Relaxed surfaces of BaRu2As2 (I4/mmm)

Miller indices refer to the conventional cell with roughly a = 4.2 Å, c = 12.2 Å. A slab's termination, or an adsorbate's site, needn't be the most stable one. Unless it was free, the lattice is the bulk crystal's, which may come from another functional.

A (001) slab (8 As, 4 Ba and 8 Ru atoms), relaxed in RPBE:
20
Lattice="5.97 0 0 0 5.97 0 0 0 28.317" pbc="T T F"
Ba 0 0 8.369
As 2.985 0 9.739
As 0 2.985 9.739
Ru 1.505 1.505 11.029
Ru 4.465 1.505 11.029
Ru 1.505 4.465 11.029
Ru 4.465 4.465 11.029
As 0 0 12.259
As 2.985 2.985 12.273
Ba 2.985 0 14.158
Ba 0 2.985 14.158
As 0 0 16.044
As 2.985 2.985 16.058
Ru 1.48 1.48 17.288
Ru 4.49 1.48 17.288
Ru 1.48 4.49 17.288
Ru 4.49 4.49 17.288
As 2.985 0 18.578
As 0 2.985 18.578
Ba 2.985 2.985 19.948

A (001) slab with C added as an adsorbate (16 As, 8 Ba, 1 C and 16 Ru atoms), relaxed in RPBE with the first 22 atoms held:
41
Lattice="5.97 5.97 0 -5.97 5.97 0 0 0 28.317" pbc="T T F"
Ba 0 0 7.119
Ba 0 5.97 7.119
As 0 2.985 8.489
As -2.985 5.97 8.489
As 2.985 5.97 8.489
As 0 8.955 8.489
Ru -1.505 1.505 9.779
Ru 1.505 1.505 9.779
Ru -4.465 4.465 9.779
Ru -1.505 4.465 9.779
Ru 1.505 4.465 9.779
Ru 4.465 4.465 9.779
Ru -1.505 7.475 9.779
Ru 1.505 7.475 9.779
As 0 0 11.009
As -2.985 2.985 11.023
As 2.985 2.985 11.023
As 0 5.97 11.009
Ba 0 2.985 12.908
Ba -2.985 5.97 12.908
Ba 2.985 5.97 12.908
Ba 0 8.955 12.908
As -5.937 5.97 14.744
As 2.964 2.99 14.787
As 0.042 5.97 14.823
As 2.964 8.95 14.787
Ru 1.472 1.49 16.026
Ru -1.482 4.461 16.008
Ru 4.434 4.559 15.991
Ru 4.434 7.381 15.991
Ru -1.482 7.479 16.008
Ru 1.472 10.45 16.026
Ru 1.521 4.514 16.131
Ru 1.521 7.426 16.131
C 3.166 5.97 16.708
As -0.033 2.935 17.315
As -2.977 5.97 17.288
As -0.033 9.005 17.315
As 1.848 5.97 18.202
Ba -2.957 2.99 18.717
Ba -2.957 8.95 18.717

A (001) slab with C added as an adsorbate (16 As, 8 Ba, 1 C and 16 Ru atoms), relaxed in RPBE with the first 22 atoms held:
41
Lattice="5.97 5.97 0 -5.97 5.97 0 0 0 28.317" pbc="T T F"
Ba 0 0 7.119
Ba 0 5.97 7.119
As 0 2.985 8.489
As -2.985 5.97 8.489
As 2.985 5.97 8.489
As 0 8.955 8.489
Ru -1.505 1.505 9.779
Ru 1.505 1.505 9.779
Ru -4.465 4.465 9.779
Ru -1.505 4.465 9.779
Ru 1.505 4.465 9.779
Ru 4.465 4.465 9.779
Ru -1.505 7.475 9.779
Ru 1.505 7.475 9.779
As 0 0 11.009
As -2.985 2.985 11.023
As 2.985 2.985 11.023
As 0 5.97 11.009
Ba 0 2.985 12.908
Ba -2.985 5.97 12.908
Ba 2.985 5.97 12.908
Ba 0 8.955 12.908
As 0 0 14.464
As -2.985 2.985 14.834
As 2.985 2.985 14.834
As 0 5.97 14.841
Ru -1.504 4.466 16.066
Ru 1.504 4.466 16.066
Ru -1.504 7.474 16.066
Ru 1.504 7.474 16.066
Ru -1.429 1.429 16.172
Ru 1.429 1.429 16.172
Ru -4.541 4.541 16.172
Ru 4.541 4.541 16.172
C 0 0 16.602
As 0 3.074 17.438
As -2.896 5.97 17.438
As 2.896 5.97 17.438
As 0 8.866 17.438
Ba -2.985 2.985 18.785
Ba 2.985 2.985 18.785

A (001) slab with O added as an adsorbate (16 As, 8 Ba, 1 O and 16 Ru atoms), relaxed in RPBE with the first 22 atoms held:
41
Lattice="5.97 5.97 0 -5.97 5.97 0 0 0 28.317" pbc="T T F"
Ba 0 0 7.119
Ba 0 5.97 7.119
As 0 2.985 8.489
As -2.985 5.97 8.489
As 2.985 5.97 8.489
As 0 8.955 8.489
Ru -1.505 1.505 9.779
Ru 1.505 1.505 9.779
Ru -4.465 4.465 9.779
Ru -1.505 4.465 9.779
Ru 1.505 4.465 9.779
Ru 4.465 4.465 9.779
Ru -1.505 7.475 9.779
Ru 1.505 7.475 9.779
As 0 0 11.009
As -2.985 2.985 11.023
As 2.985 2.985 11.023
As 0 5.97 11.009
Ba 0 2.985 12.908
Ba -2.985 5.97 12.908
Ba 2.985 5.97 12.908
Ba 0 8.955 12.908
As -2.985 3.036 14.813
As -5.918 5.97 14.808
As -0.052 5.97 14.808
As -2.985 8.904 14.813
Ru -1.456 1.514 16.002
Ru 1.456 4.456 16.002
Ru 1.456 7.484 16.002
Ru -1.456 10.426 16.002
Ru -4.482 4.489 16.09
Ru -1.488 4.489 16.09
Ru -4.482 7.451 16.09
Ru -1.488 7.451 16.09
As 2.985 5.97 17.088
As 0 2.985 17.366
As -2.985 5.97 17.418
As 0 8.955 17.366
Ba 2.985 3.322 18.837
Ba 2.985 8.618 18.837
O 2.985 5.97 18.932

A (001) slab with O added as an adsorbate (16 As, 8 Ba, 1 O and 16 Ru atoms), relaxed in RPBE with the first 22 atoms held:
41
Lattice="5.97 5.97 0 -5.97 5.97 0 0 0 28.317" pbc="T T F"
Ba 0 0 7.119
Ba 0 5.97 7.119
As 0 2.985 8.489
As -2.985 5.97 8.489
As 2.985 5.97 8.489
As 0 8.955 8.489
Ru -1.505 1.505 9.779
Ru 1.505 1.505 9.779
Ru -4.465 4.465 9.779
Ru -1.505 4.465 9.779
Ru 1.505 4.465 9.779
Ru 4.465 4.465 9.779
Ru -1.505 7.475 9.779
Ru 1.505 7.475 9.779
As 0 0 11.009
As -2.985 2.985 11.023
As 2.985 2.985 11.023
As 0 5.97 11.009
Ba 0 2.985 12.908
Ba -2.985 5.97 12.908
Ba 2.985 5.97 12.908
Ba 0 8.955 12.908
As -2.985 3.04 14.753
As -5.913 5.97 14.754
As -0.057 5.97 14.754
As -2.985 8.9 14.753
Ru -1.46 1.52 15.932
Ru 1.46 4.45 15.932
Ru 1.46 7.49 15.932
Ru -1.46 10.42 15.932
Ru -4.473 4.485 16.044
Ru -1.497 4.485 16.044
Ru -4.473 7.455 16.044
Ru -1.497 7.455 16.044
As 2.985 5.97 17.01
As 0 2.985 17.286
As -2.985 5.97 17.332
As 0 8.955 17.286
Ba 2.985 3.901 19.381
Ba 2.985 8.039 19.381
O 2.985 5.97 20.329

A (001) slab (16 As, 8 Ba and 16 Ru atoms), relaxed in RPBE with the first 22 atoms held:
40
Lattice="5.97 5.97 0 -5.97 5.97 0 0 0 28.317" pbc="T T F"
Ba 0 0 7.119
Ba 0 5.97 7.119
As 0 2.985 8.489
As -2.985 5.97 8.489
As 2.985 5.97 8.489
As 0 8.955 8.489
Ru -1.505 1.505 9.779
Ru 1.505 1.505 9.779
Ru -4.465 4.465 9.779
Ru -1.505 4.465 9.779
Ru 1.505 4.465 9.779
Ru 4.465 4.465 9.779
Ru -1.505 7.475 9.779
Ru 1.505 7.475 9.779
As 0 0 11.009
As -2.985 2.985 11.023
As 2.985 2.985 11.023
As 0 5.97 11.009
Ba 0 2.985 12.908
Ba -2.985 5.97 12.908
Ba 2.985 5.97 12.908
Ba 0 8.955 12.908
As 0 0 14.8
As -2.985 2.985 14.801
As 2.985 2.985 14.801
As 0 5.97 14.8
Ru -1.483 1.483 16.036
Ru 1.483 1.483 16.035
Ru -4.487 4.487 16.035
Ru -1.483 4.487 16.035
Ru 1.483 4.487 16.036
Ru 4.487 4.487 16.036
Ru -1.483 7.453 16.035
Ru 1.483 7.453 16.036
As 0 2.985 17.326
As -2.985 5.97 17.325
As 2.985 5.97 17.327
As 0 8.955 17.326
Ba -2.985 2.985 18.697
Ba 2.985 2.985 18.697
